Relaxed point defects in Cu2GeBeSe4 (I-4)

Each is one defect in a periodic cell, named by the atoms that it adds and removes. Nearby atoms may have rearranged, and its site needn't be the most stable one. Unless it was free, the lattice is the bulk crystal's, which may come from another functional.

Cu in place of one Se atom (Be6Cu13Ge6Se23, charge +1), loosely relaxed in r2SCAN:
48
Lattice="2.7511 -8.2534 -5.3507 2.7511 8.2534 -5.3507 8.2534 -2.7511 5.3507" pbc="T T T"
Cu 5.506 -2.785 -8.006
Be 8.387 -0.107 -7.902
Cu 5.345 2.885 -7.879
Se 6.921 -1.286 -6.797
Se 4.084 1.276 -6.797
Se 4.094 -4.224 -6.75
Cu 8.232 -2.776 -5.369
Cu 2.793 2.751 -5.373
Ge 5.523 0.019 -5.315
Cu 8.258 2.748 -5.333
Ge 5.51 5.489 -5.337
Ge 5.316 -5.676 -5.2
Se 6.739 -4.075 -4.005
Se 4.182 -1.424 -3.963
Se 9.679 -1.43 -3.973
Se 12.336 -4.08 -3.904
Se 6.813 1.468 -3.913
Se 4.196 4.055 -3.934
Cu 4.012 -7.073 -3.768
Cu 8.232 -5.454 -2.767
Be 10.982 -2.763 -2.709
Be 5.52 -2.744 -2.722
Cu 2.789 0.038 -2.676
Cu 8.261 0.012 -2.674
Be 5.472 2.748 -2.625
Se 9.73 -9.528 -1.421
Se 6.83 -6.907 -1.435
Se 4.223 -4.066 -1.428
Se 9.692 -4.065 -1.449
Se 1.358 -1.408 -1.404
Se 6.82 -1.435 -1.428
Se 9.732 1.449 -1.438
Se 6.837 4.085 -1.426
Se 4.151 1.462 -1.344
Cu 11.037 -5.493 -0.069
Cu 10.855 5.387 -0.11
Ge 8.262 -8.239 -0.003
Ge 8.279 -2.73 -0.035
Cu 5.54 0.03 -0.033
Ge 8.279 2.751 -0.037
Se 9.593 -6.766 1.368
Se 6.957 -4.161 1.385
Se 4.08 -1.274 1.381
Se 9.598 -1.299 1.384
Se 6.967 1.341 1.387
Be 8.302 0.043 2.643
Be 8.264 -5.455 2.669
Cu 5.527 -2.718 2.667

Cu in place of one Se atom (Be6Cu13Ge6Se23, charge -1), loosely relaxed in r2SCAN:
48
Lattice="2.7511 -8.2534 -5.3507 2.7511 8.2534 -5.3507 8.2534 -2.7511 5.3507" pbc="T T T"
Cu 5.565 2.532 -8.151
Cu 5.467 -2.49 -8.139
Cu 6.062 0.141 -8.114
Be 8.275 -0.186 -7.877
Se 4.063 -4.049 -6.976
Se 4.026 1.288 -6.648
Se 6.979 -1.443 -6.542
Ge 5.106 -5.702 -5.425
Cu 8.262 2.716 -5.342
Cu 8.359 -3.055 -5.155
Ge 5.468 -0.034 -5.225
Cu 3.201 -7.116 -4.887
Se 12.489 -3.707 -4.162
Se 6.626 -4.219 -4.014
Se 4.113 -1.504 -3.924
Se 9.683 -1.464 -3.932
Se 6.8 1.455 -3.904
Se 4.172 4.128 -3.918
Cu 8.205 -5.526 -2.764
Be 5.477 -2.852 -2.725
Be 11.057 -2.757 -2.711
Cu 2.717 -0.007 -2.658
Cu 8.236 -0.016 -2.664
Be 5.46 2.768 -2.655
Se 4.169 -4.171 -1.46
Se 9.683 -4.105 -1.497
Se 6.763 -1.493 -1.454
Se 9.713 1.426 -1.453
Se 6.871 4.05 -1.454
Se 9.823 -9.516 -1.377
Se 6.8 -6.995 -1.429
Se 4.144 1.479 -1.446
Se 1.308 -1.417 -1.331
Cu 10.985 -5.562 -0.069
Ge 8.271 -2.758 -0.071
Cu 5.409 -0.033 -0.083
Ge 8.272 -8.288 -0.017
Ge 2.751 -2.792 -0.042
Cu 10.97 0.067 0.06
Ge 8.324 2.777 0.054
Se 6.857 1.268 1.307
Se 9.628 -6.883 1.409
Se 6.996 -4.213 1.373
Se 4.052 -1.329 1.41
Se 9.529 -1.312 1.392
Be 8.208 0.12 2.595
Be 8.323 -5.505 2.702
Cu 5.598 -2.73 2.686

Cu in place of one Se atom (Be6Cu13Ge6Se23, charge -3), relaxed in r2SCAN:
48
Lattice="2.7511 -8.2534 -5.3507 2.7511 8.2534 -5.3507 8.2534 -2.7511 5.3507" pbc="T T T"
Be 7.891 -0.184 -8.251
Cu 5.454 -2.703 -8.108
Cu 5.089 2.87 -7.822
Se 4.036 -4.15 -6.878
Se 6.918 -1.431 -6.71
Se 3.951 1.223 -6.671
Cu 8.45 -2.706 -5.386
Ge 5.301 -5.613 -5.306
Ge 5.512 -0.057 -5.345
Cu 8.298 2.661 -5.313
Cu 2.728 2.812 -5.305
Cu 3.442 -7.905 -4.719
Se 6.954 -4.058 -4.17
Se 12.419 -3.904 -4.022
Se 4.206 4.096 -3.958
Se 4.205 -1.52 -3.944
Se 9.759 -1.385 -3.934
Se 6.797 1.435 -3.933
Cu 4.468 -6.401 -3.214
Be 5.634 -2.92 -2.864
Cu 8.155 -5.591 -2.743
Be 10.99 -2.798 -2.735
Cu 2.76 -0.056 -2.689
Cu 8.255 -0.007 -2.653
Be 5.453 2.755 -2.685
Se 4.409 -4.447 -1.766
Se 6.498 -6.982 -1.666
Se 9.654 -4.147 -1.487
Se 6.756 -1.502 -1.455
Se 6.887 4.049 -1.478
Se 4.17 1.449 -1.444
Se 9.691 1.483 -1.408
Se 1.18 -1.211 -1.289
Se 9.966 -9.672 -1.23
Ge 2.794 -2.808 -0.251
Ge 8.27 -8.183 -0.178
Ge 8.255 -2.776 -0.076
Cu 10.99 -5.535 -0.025
Cu 5.388 -0.068 -0.019
Ge 8.253 2.767 0.08
Se 6.875 -4.134 1.358
Se 3.972 -1.353 1.424
Se 9.561 -1.346 1.358
Se 6.881 1.188 1.398
Se 9.499 -6.666 1.463
Be 8.2 -5.324 2.736
Be 8.236 -0.048 2.693
Cu 5.583 -2.608 2.756

Cu in place of one Se atom (Be6Cu13Ge6Se23, charge -2, atomic moments summing to 0.7 μB), loosely relaxed in r2SCAN:
48
Lattice="2.7511 -8.2534 -5.3507 2.7511 8.2534 -5.3507 8.2534 -2.7511 5.3507" pbc="T T T"
Cu 5.445 -2.757 -8.085
Be 8.074 -0.156 -8.144
Cu 5.111 2.853 -7.848
Se 4.025 -4.187 -6.847
Se 6.899 -1.406 -6.761
Se 3.968 1.194 -6.726
Ge 5.261 -5.702 -5.356
Cu 8.367 -2.737 -5.392
Ge 5.506 -0.054 -5.346
Cu 8.257 2.694 -5.259
Cu 2.773 2.783 -5.348
Cu 3.484 -7.679 -4.904
Se 6.83 -4.089 -4.196
Se 12.356 -3.991 -3.994
Se 4.186 -1.509 -3.959
Se 9.729 -1.42 -3.955
Se 4.209 4.081 -3.96
Se 6.786 1.415 -3.914
Cu 4.523 -6.377 -3.169
Cu 8.134 -5.554 -2.809
Be 5.574 -2.907 -2.847
Be 10.943 -2.836 -2.738
Cu 2.743 -0.059 -2.7
Cu 8.263 -0.026 -2.659
Be 5.451 2.746 -2.679
Se 4.348 -4.383 -1.675
Se 6.508 -6.902 -1.637
Se 9.624 -4.165 -1.483
Se 6.763 -1.514 -1.469
Se 4.172 1.419 -1.445
Se 9.701 1.469 -1.416
Se 6.869 4.04 -1.45
Se 1.205 -1.213 -1.261
Se 9.977 -9.674 -1.227
Ge 8.27 -8.189 -0.156
Ge 2.799 -2.776 -0.184
Ge 8.252 -2.774 -0.072
Cu 10.981 -5.537 -0.031
Cu 5.471 -0.04 -0.033
Ge 8.266 2.748 0.04
Se 9.575 -1.336 1.339
Se 6.889 -4.132 1.377
Se 4.052 -1.326 1.434
Se 6.915 1.242 1.394
Se 9.5 -6.664 1.472
Be 8.21 -5.324 2.745
Be 8.253 -0.06 2.679
Cu 5.595 -2.643 2.788

Cu in place of one Ge atom (Be6Cu13Ge5Se24, charge -3), relaxed in r2SCAN:
48
Lattice="2.7511 -8.2534 -5.3507 2.7511 8.2534 -5.3507 8.2534 -2.7511 5.3507" pbc="T T T"
Cu 5.503 0.007 -10.671
Cu 5.559 -2.722 -8.042
Be 8.238 -0.1 -8.024
Cu 5.431 2.726 -7.998
Se 4.076 -4.163 -6.777
Se 6.947 -1.274 -6.798
Se 4.053 1.257 -6.768
Ge 5.513 -5.513 -5.365
Cu 8.185 -2.711 -5.384
Cu 5.516 -0.016 -5.353
Cu 2.791 2.673 -5.38
Ge 5.517 5.458 -5.354
Cu 2.789 -2.724 -5.31
Ge 10.963 0.011 -5.331
Cu 8.212 2.693 -5.279
Se 9.627 -1.434 -3.961
Se 4.2 4.029 -3.959
Se 4.198 -6.932 -3.92
Se 6.8 -4.058 -3.936
Se 12.299 -4.036 -3.911
Se 4.224 -1.441 -3.937
Se 6.781 1.406 -3.92
Cu 8.247 -5.49 -2.656
Be 5.401 -2.748 -2.713
Be 10.997 -2.643 -2.659
Cu 2.779 -0.05 -2.68
Cu 8.23 0.037 -2.66
Be 5.596 2.73 -2.726
Be 10.998 2.737 -2.664
Cu 8.255 5.496 -2.664
Se 9.697 -9.55 -1.402
Se 6.795 -6.953 -1.423
Se 4.195 -4.119 -1.396
Se 9.707 -4.05 -1.41
Se 1.304 -1.452 -1.382
Se 6.815 -1.471 -1.431
Se 4.206 1.449 -1.449
Se 9.717 1.427 -1.377
Se 6.794 4.087 -1.381
Ge 8.259 -2.752 0.007
Cu 5.532 0.014 -0.04
Ge 8.279 2.79 -0.02
Se 9.558 -6.791 1.392
Se 6.935 -4.216 1.415
Se 4.106 -1.312 1.359
Se 9.574 -1.307 1.438
Se 6.949 1.328 1.395
Be 8.265 0.017 2.672

Cu in place of one Ge atom (Be6Cu13Ge5Se24, charge -2, atomic moments summing to 0.9 μB), relaxed in r2SCAN:
48
Lattice="2.7511 -8.2534 -5.3507 2.7511 8.2534 -5.3507 8.2534 -2.7511 5.3507" pbc="T T T"
Cu 5.502 0.004 -10.677
Cu 5.563 -2.755 -8.049
Be 8.227 -0.071 -8.03
Cu 5.439 2.743 -8.027
Se 4.073 -4.173 -6.769
Se 6.914 -1.27 -6.806
Se 4.087 1.262 -6.789
Ge 5.521 -5.507 -5.37
Cu 8.171 -2.697 -5.386
Cu 2.802 2.686 -5.396
Ge 5.516 5.469 -5.361
Cu 2.785 -2.726 -5.313
Cu 5.511 -0.004 -5.342
Ge 10.972 0.009 -5.344
Cu 8.221 2.691 -5.28
Se 9.642 -1.428 -3.954
Se 4.214 4.022 -3.961
Se 4.199 -6.922 -3.941
Se 6.796 -4.052 -3.934
Se 12.312 -4.056 -3.917
Se 4.215 -1.446 -3.936
Se 6.786 1.425 -3.915
Cu 8.242 -5.488 -2.663
Be 5.399 -2.75 -2.694
Be 11.007 -2.679 -2.661
Cu 2.779 -0.043 -2.676
Cu 8.223 0.031 -2.659
Be 5.591 2.734 -2.695
Be 11.002 2.742 -2.665
Cu 8.254 5.492 -2.664
Se 9.696 -9.556 -1.404
Se 6.796 -6.948 -1.421
Se 4.196 -4.122 -1.389
Se 9.707 -4.057 -1.409
Se 6.81 -1.467 -1.421
Se 1.305 -1.447 -1.387
Se 4.21 1.442 -1.433
Se 9.71 1.424 -1.388
Se 6.796 4.098 -1.368
Ge 8.261 -2.753 0.002
Cu 5.521 0 -0.014
Ge 8.27 2.779 -0.005
Se 9.553 -6.792 1.387
Se 6.94 -4.205 1.411
Se 4.085 -1.32 1.382
Se 9.58 -1.312 1.423
Se 6.947 1.324 1.402
Be 8.267 0.009 2.674

Be in place of one Se atom (Be7Cu12Ge6Se23, charge +2), relaxed in r2SCAN:
48
Lattice="2.7511 -8.2534 -5.3507 2.7511 8.2534 -5.3507 8.2534 -2.7511 5.3507" pbc="T T T"
Cu 5.659 -2.642 -8.189
Cu 5.354 2.898 -7.819
Be 8.563 -0.387 -7.655
Se 4.204 -4.148 -6.867
Se 4.106 1.239 -6.763
Se 6.951 -1.377 -6.695
Be 2.942 -5.242 -5.411
Cu 2.846 -2.804 -5.424
Cu 8.236 -2.84 -5.281
Ge 5.541 -0.009 -5.284
Ge 10.904 -0.044 -5.284
Cu 2.803 2.683 -5.341
Ge 5.551 5.434 -5.282
Cu 8.249 2.705 -5.249
Ge 5.306 -5.717 -5.121
Se 6.754 -4.143 -3.933
Se 12.3 -4.079 -3.915
Se 4.21 -1.472 -3.936
Se 9.649 -1.5 -3.883
Se 4.217 3.995 -3.923
Se 6.802 1.429 -3.849
Cu 8.244 -5.52 -2.688
Be 5.543 -2.785 -2.679
Cu 2.851 0.017 -2.67
Cu 8.257 5.382 -2.729
Be 10.993 -2.796 -2.644
Cu 8.268 -0.006 -2.633
Be 5.472 2.723 -2.562
Be 11.036 2.834 -2.537
Se 6.808 -6.951 -1.385
Se 4.258 -4.105 -1.375
Se 9.697 -4.106 -1.406
Se 6.834 -1.466 -1.395
Se 1.435 -1.424 -1.366
Se 9.765 1.413 -1.395
Se 6.845 4.056 -1.37
Se 9.861 -9.417 -1.3
Se 4.141 1.443 -1.295
Cu 10.75 5.219 -0.247
Ge 8.29 -2.76 -0.004
Cu 5.563 0.012 -0.031
Ge 8.283 2.715 -0.006
Se 9.647 -6.858 1.345
Se 7.024 -4.233 1.428
Se 9.616 -1.352 1.42
Se 4.147 -1.313 1.42
Se 6.953 1.317 1.394
Be 8.366 0.09 2.545

Be in place of one Se atom (Be7Cu12Ge6Se23, charge -2), relaxed in r2SCAN:
48
Lattice="2.7511 -8.2534 -5.3507 2.7511 8.2534 -5.3507 8.2534 -2.7511 5.3507" pbc="T T T"
Cu 5.241 2.44 -8.253
Be 7.875 -0.152 -8.235
Cu 5.463 -2.73 -8.104
Se 4.1 -4.182 -6.8
Se 6.894 -1.399 -6.734
Se 3.959 1.226 -6.688
Cu 8.498 -2.646 -5.471
Ge 5.514 -5.484 -5.279
Cu 2.767 -2.793 -5.333
Ge 5.477 -0.055 -5.329
Cu 8.248 2.689 -5.338
Cu 2.737 2.791 -5.289
Cu 3.356 -7.798 -4.496
Se 7.056 -3.947 -4.16
Se 12.308 -3.989 -3.962
Se 4.219 4.099 -3.975
Se 4.199 -1.508 -3.891
Se 9.756 -1.373 -3.948
Se 6.792 1.422 -3.937
Be 4.627 -6.327 -3.415
Be 5.634 -2.933 -2.853
Cu 8.195 -5.553 -2.772
Be 10.936 -2.812 -2.681
Cu 8.241 -0.024 -2.655
Be 5.461 2.756 -2.706
Cu 2.739 -0.064 -2.605
Se 4.39 -4.578 -1.912
Se 6.473 -6.91 -1.759
Se 6.897 4.031 -1.478
Se 9.647 -4.159 -1.424
Se 6.753 -1.515 -1.426
Se 9.697 1.449 -1.399
Se 4.194 1.465 -1.417
Se 9.943 -9.664 -1.208
Se 1.162 -1.225 -1.205
Ge 2.806 -2.812 -0.268
Ge 8.257 -8.181 -0.177
Ge 8.246 -2.781 -0.034
Cu 5.435 -0.044 0.018
Ge 8.26 2.74 0.04
Se 6.879 -4.171 1.369
Se 9.58 -1.359 1.391
Se 3.962 -1.333 1.416
Se 6.945 1.221 1.419
Se 9.539 -6.751 1.459
Cu 5.575 -2.608 2.749
Be 8.292 -0.068 2.736
Be 8.229 -5.365 2.758

Be in place of one Se atom (Be7Cu12Ge6Se23, charge -4), loosely relaxed in r2SCAN:
48
Lattice="2.7511 -8.2534 -5.3507 2.7511 8.2534 -5.3507 8.2534 -2.7511 5.3507" pbc="T T T"
Cu 5.249 2.23 -8.393
Be 7.836 -0.113 -8.303
Cu 5.397 -2.706 -8.034
Se 6.886 -1.35 -6.756
Se 4.07 -4.191 -6.74
Se 3.936 1.24 -6.689
Cu 8.526 -2.576 -5.503
Ge 5.528 -5.517 -5.266
Cu 2.722 -2.813 -5.269
Ge 5.481 -0.012 -5.343
Cu 2.722 2.779 -5.268
Cu 3.374 -7.766 -4.64
Se 7.07 -3.911 -4.214
Se 6.818 1.503 -4.006
Se 12.28 -3.987 -3.948
Se 4.225 -1.48 -3.916
Se 9.748 -1.385 -3.871
Se 4.133 4.084 -3.859
Be 4.655 -6.311 -3.429
Be 5.635 -2.944 -2.901
Cu 8.176 -5.51 -2.804
Cu 8.189 0.011 -2.665
Be 5.441 2.751 -2.7
Be 10.896 -2.825 -2.645
Cu 2.737 -0.087 -2.585
Se 4.241 -4.463 -2.132
Se 6.336 -6.857 -2.004
Se 6.893 4.039 -1.475
Se 9.622 -4.186 -1.379
Se 6.733 -1.518 -1.426
Se 4.237 1.429 -1.426
Se 9.675 1.448 -1.371
Se 9.894 -9.606 -1.166
Se 1.253 -1.312 -1.148
Cu 5.433 -5.46 -0.21
Ge 8.173 -8.012 -0.109
Ge 2.95 -2.925 -0.105
Ge 8.213 -2.785 -0.006
Cu 5.43 -0.07 0.049
Ge 8.236 2.741 0.067
Se 6.856 -4.212 1.35
Se 9.56 -1.374 1.429
Se 6.94 1.215 1.449
Se 3.958 -1.285 1.507
Se 9.57 -6.765 1.607
Be 8.285 -5.387 2.811
Cu 5.602 -2.609 2.775
Be 8.264 -0.078 2.795

Be in place of one Se atom (Be7Cu12Ge6Se23, charge -1, atomic moments summing to 0.8 μB), loosely relaxed in r2SCAN:
48
Lattice="2.7511 -8.2534 -5.3507 2.7511 8.2534 -5.3507 8.2534 -2.7511 5.3507" pbc="T T T"
Be 7.927 -0.167 -8.24
Cu 5.241 2.493 -8.23
Cu 5.452 -2.769 -8.07
Se 4.088 -4.215 -6.78
Se 6.898 -1.395 -6.743
Se 3.966 1.231 -6.708
Cu 8.483 -2.656 -5.464
Cu 8.236 2.697 -5.356
Ge 5.511 -5.499 -5.255
Ge 5.481 -0.046 -5.34
Cu 2.733 2.766 -5.295
Cu 3.39 -7.768 -4.502
Se 7.045 -3.942 -4.154
Se 9.736 -1.373 -3.952
Se 12.346 -4.004 -3.949
Se 4.184 -1.498 -3.924
Se 6.795 1.424 -3.946
Se 4.191 4.057 -3.942
Be 4.623 -6.32 -3.337
Be 5.623 -2.89 -2.866
Cu 8.193 -5.543 -2.785
Be 10.951 -2.806 -2.702
Cu 8.235 -0.017 -2.654
Be 5.471 2.739 -2.684
Cu 2.734 -0.069 -2.611
Se 4.373 -4.51 -1.898
Se 6.509 -6.914 -1.745
Se 6.901 4.036 -1.474
Se 9.645 -4.145 -1.448
Se 6.761 -1.509 -1.435
Se 9.704 1.443 -1.402
Se 4.173 1.456 -1.402
Se 9.917 -9.644 -1.209
Se 1.182 -1.259 -1.209
Ge 2.766 -2.842 -0.2
Ge 8.25 -8.189 -0.147
Cu 11.007 -5.547 -0.023
Ge 8.239 -2.786 -0.039
Cu 5.456 -0.037 -0.003
Ge 8.277 2.744 0.031
Se 9.539 -6.74 1.435
Se 6.873 -4.175 1.365
Se 9.576 -1.37 1.385
Se 3.99 -1.34 1.396
Se 6.951 1.239 1.404
Be 8.223 -5.371 2.746
Cu 5.578 -2.615 2.743
Be 8.287 -0.073 2.713

Be in place of one Se atom (Be7Cu12Ge6Se23, charge -3, atomic moments summing to 0.7 μB), loosely relaxed in r2SCAN:
48
Lattice="2.7511 -8.2534 -5.3507 2.7511 8.2534 -5.3507 8.2534 -2.7511 5.3507" pbc="T T T"
Be 7.83 -0.145 -8.297
Cu 5.283 2.34 -8.309
Cu 5.43 -2.748 -8.065
Se 4.088 -4.206 -6.765
Se 6.883 -1.38 -6.757
Se 3.959 1.225 -6.694
Cu 8.526 -2.578 -5.493
Ge 5.533 -5.504 -5.266
Cu 2.75 -2.819 -5.301
Ge 5.486 -0.04 -5.34
Cu 2.732 2.768 -5.28
Cu 3.356 -7.755 -4.574
Se 7.068 -3.907 -4.196
Se 6.825 1.451 -3.978
Se 12.292 -4.012 -3.95
Se 4.216 -1.497 -3.908
Se 9.781 -1.374 -3.904
Se 4.189 4.078 -3.93
Be 4.668 -6.328 -3.407
Be 5.638 -2.93 -2.873
Cu 8.187 -5.533 -2.814
Be 10.919 -2.83 -2.662
Cu 8.231 -0.017 -2.656
Be 5.471 2.745 -2.707
Cu 2.745 -0.073 -2.602
Se 6.368 -6.885 -1.958
Se 4.311 -4.489 -1.975
Se 6.896 4.038 -1.472
Se 9.636 -4.194 -1.402
Se 6.752 -1.52 -1.422
Se 4.224 1.447 -1.421
Se 9.697 1.442 -1.382
Se 9.927 -9.631 -1.171
Se 1.216 -1.262 -1.172
Ge 2.857 -2.854 -0.192
Ge 8.237 -8.054 -0.133
Cu 5.498 -5.536 -0.112
Ge 8.234 -2.798 -0.022
Cu 5.434 -0.069 0.033
Ge 8.249 2.729 0.049
Se 6.876 -4.205 1.365
Se 9.567 -1.374 1.408
Se 6.945 1.208 1.43
Se 3.959 -1.325 1.456
Se 9.587 -6.747 1.58
Be 8.269 -5.38 2.79
Cu 5.6 -2.608 2.773
Be 8.277 -0.085 2.771

Be in place of one Ge atom (Be7Cu12Ge5Se24, charge -2), relaxed in r2SCAN:
48
Lattice="2.7511 -8.2534 -5.3507 2.7511 8.2534 -5.3507 8.2534 -2.7511 5.3507" pbc="T T T"
Cu 5.515 -0.005 -10.68
Cu 5.546 -2.716 -7.979
Be 8.197 -0.058 -7.974
Cu 5.449 2.721 -7.963
Se 4.067 -4.191 -6.754
Se 6.876 -1.216 -6.68
Se 4.138 1.204 -6.671
Ge 5.517 -5.522 -5.359
Cu 8.219 -2.707 -5.378
Be 5.509 -0.012 -5.369
Cu 2.798 2.696 -5.374
Ge 5.51 5.481 -5.36
Cu 2.79 -2.716 -5.297
Ge 10.991 0.009 -5.335
Cu 8.189 2.699 -5.296
Se 4.301 -1.367 -4.036
Se 6.694 1.351 -4.026
Se 4.188 -6.928 -3.92
Se 6.813 -4.066 -3.943
Se 12.321 -4.056 -3.915
Se 9.688 -1.44 -3.934
Se 4.185 4.067 -3.943
Be 5.549 2.7 -2.752
Cu 8.252 -5.5 -2.66
Be 5.442 -2.709 -2.746
Cu 2.793 -0.047 -2.736
Cu 8.207 0.042 -2.727
Be 11 2.741 -2.674
Cu 8.25 5.495 -2.666
Be 11.051 -2.682 -2.621
Se 9.698 -9.562 -1.401
Se 6.803 -6.943 -1.403
Se 4.203 -4.067 -1.422
Se 9.705 -4.059 -1.406
Se 1.32 -1.44 -1.415
Se 6.81 -1.441 -1.432
Se 4.195 1.426 -1.442
Se 9.699 1.419 -1.409
Se 6.791 4.055 -1.41
Ge 8.244 -2.753 -0.015
Cu 5.498 -0.007 0
Ge 8.274 2.773 -0.017
Se 9.574 -6.808 1.414
Se 6.929 -4.21 1.398
Se 4.052 -1.31 1.413
Se 9.561 -1.317 1.412
Se 6.949 1.317 1.398
Be 8.262 0.001 2.671

Be in place of one Ge atom (Be7Cu12Ge5Se24, charge -1, atomic moments summing to 0.8 μB), relaxed in r2SCAN:
48
Lattice="2.7511 -8.2534 -5.3507 2.7511 8.2534 -5.3507 8.2534 -2.7511 5.3507" pbc="T T T"
Cu 5.508 -0.001 -10.688
Cu 5.55 -2.717 -7.987
Be 8.196 -0.054 -7.966
Cu 5.436 2.72 -7.977
Se 4.072 -4.187 -6.758
Se 6.864 -1.219 -6.681
Se 4.15 1.208 -6.674
Ge 5.517 -5.523 -5.356
Cu 8.207 -2.721 -5.384
Cu 2.803 2.707 -5.383
Cu 2.795 -2.708 -5.317
Be 5.509 -0.013 -5.327
Ge 11.003 0.008 -5.337
Cu 8.188 2.691 -5.319
Se 4.294 -1.374 -4.031
Se 6.703 1.366 -4.02
Se 4.182 -6.928 -3.923
Se 6.81 -4.061 -3.937
Se 12.326 -4.057 -3.921
Se 9.678 -1.436 -3.946
Se 4.193 4.061 -3.945
Cu 8.252 -5.5 -2.666
Be 5.435 -2.711 -2.718
Cu 2.786 -0.054 -2.732
Cu 8.204 0.039 -2.724
Be 5.549 2.701 -2.722
Be 11.002 2.746 -2.668
Cu 8.252 5.489 -2.68
Be 11.049 -2.687 -2.613
Se 9.697 -9.567 -1.411
Se 6.811 -6.943 -1.407
Se 4.19 -4.072 -1.416
Se 9.702 -4.057 -1.413
Se 1.318 -1.436 -1.411
Se 6.813 -1.439 -1.427
Se 4.19 1.418 -1.439
Se 9.697 1.419 -1.418
Se 6.801 4.064 -1.411
Ge 2.761 -2.761 -0.002
Ge 8.246 -2.754 -0.008
Cu 5.494 -0.011 -0.003
Ge 8.27 2.766 -0.007
Se 9.583 -6.797 1.405
Se 6.928 -4.216 1.388
Se 4.055 -1.306 1.419
Se 9.575 -1.317 1.404
Se 6.947 1.312 1.396
Be 8.266 0 2.679

Ge in place of one Se atom (Be6Cu12Ge7Se23, charge -2), relaxed in r2SCAN:
48
Lattice="2.7511 -8.2534 -5.3507 2.7511 8.2534 -5.3507 8.2534 -2.7511 5.3507" pbc="T T T"
Cu 5.485 0.034 -10.668
Be 8.264 -0.05 -8.05
Cu 5.512 -2.729 -8.033
Se 4.089 -4.174 -6.772
Se 6.972 -1.354 -6.736
Se 4.036 1.303 -6.735
Cu 2.761 -2.754 -5.351
Ge 5.527 -0.014 -5.37
Ge 5.386 -5.626 -5.254
Cu 8.304 -2.76 -5.324
Cu 2.767 2.78 -5.32
Se 6.827 -4.059 -4.007
Se 6.828 1.449 -3.953
Se 4.22 4.108 -3.96
Se 12.309 -4.044 -3.945
Se 4.198 -1.434 -3.945
Se 9.717 -1.421 -3.94
Ge 4.112 -7.027 -3.81
Cu 2.691 -5.544 -2.775
Cu 8.21 -5.508 -2.69
Be 5.516 -2.826 -2.734
Be 10.992 -2.75 -2.677
Cu 2.779 0.029 -2.656
Cu 8.254 0.002 -2.659
Be 5.498 2.76 -2.697
Se 6.74 -6.954 -1.469
Se 4.151 -4.158 -1.525
Se 9.735 -9.532 -1.403
Se 9.678 -4.075 -1.423
Se 6.784 -1.465 -1.429
Se 1.296 -1.379 -1.392
Se 4.23 1.487 -1.432
Se 9.7 1.461 -1.395
Se 6.834 4.066 -1.422
Ge 8.27 -8.167 -0.017
Cu 5.484 -5.5 -0.045
Ge 2.837 -2.715 -0.042
Ge 8.255 -2.735 -0.016
Cu 5.472 -0.007 -0.018
Ge 8.234 2.752 0.028
Se 6.917 -4.188 1.367
Se 9.562 -1.298 1.412
Se 6.913 1.288 1.404
Se 9.552 -6.723 1.462
Se 4.127 -1.313 1.464
Be 8.238 -5.442 2.683
Cu 5.56 -2.751 2.714
Be 8.267 0.04 2.689

Ge in place of one Se atom (Be6Cu12Ge7Se23, charge -1, atomic moments summing to 0.7 μB), loosely relaxed in r2SCAN:
48
Lattice="2.7511 -8.2534 -5.3507 2.7511 8.2534 -5.3507 8.2534 -2.7511 5.3507" pbc="T T T"
Cu 5.516 -2.718 -8.046
Cu 5.414 2.735 -8.02
Be 8.25 -0.029 -7.944
Se 4.093 -4.167 -6.788
Se 6.972 -1.369 -6.712
Se 4.039 1.268 -6.739
Cu 2.773 -2.754 -5.36
Ge 5.53 -0.023 -5.35
Ge 5.402 -5.605 -5.281
Cu 8.315 -2.786 -5.31
Cu 2.763 2.757 -5.338
Se 6.818 -4.066 -3.986
Se 12.317 -4.048 -3.977
Se 4.204 4.09 -3.965
Se 4.194 -1.436 -3.939
Se 9.717 -1.426 -3.933
Se 6.814 1.446 -3.94
Ge 4.105 -7.042 -3.823
Cu 8.22 -5.511 -2.694
Be 5.525 -2.799 -2.729
Be 10.994 -2.776 -2.694
Cu 2.764 0.018 -2.664
Cu 8.254 0.005 -2.662
Be 5.489 2.762 -2.686
Se 9.7 -9.526 -1.45
Se 4.196 -4.122 -1.469
Se 6.805 -6.966 -1.414
Se 9.688 -4.083 -1.428
Se 6.796 -1.454 -1.427
Se 1.297 -1.388 -1.387
Se 4.204 1.478 -1.427
Se 9.705 1.455 -1.409
Se 6.837 4.08 -1.44
Cu 10.985 -10.913 0.004
Ge 8.284 -8.215 0.006
Cu 5.506 -5.511 -0.005
Ge 2.782 -2.736 -0.032
Ge 8.268 -2.736 -0.029
Cu 5.489 -0.001 -0.032
Ge 8.239 2.756 0.001
Se 9.567 -6.75 1.438
Se 6.939 -4.17 1.379
Se 4.055 -1.278 1.402
Se 9.564 -1.3 1.406
Se 6.921 1.304 1.385
Cu 5.511 -2.714 2.639
Be 8.246 -5.454 2.684
Be 8.272 0.051 2.671
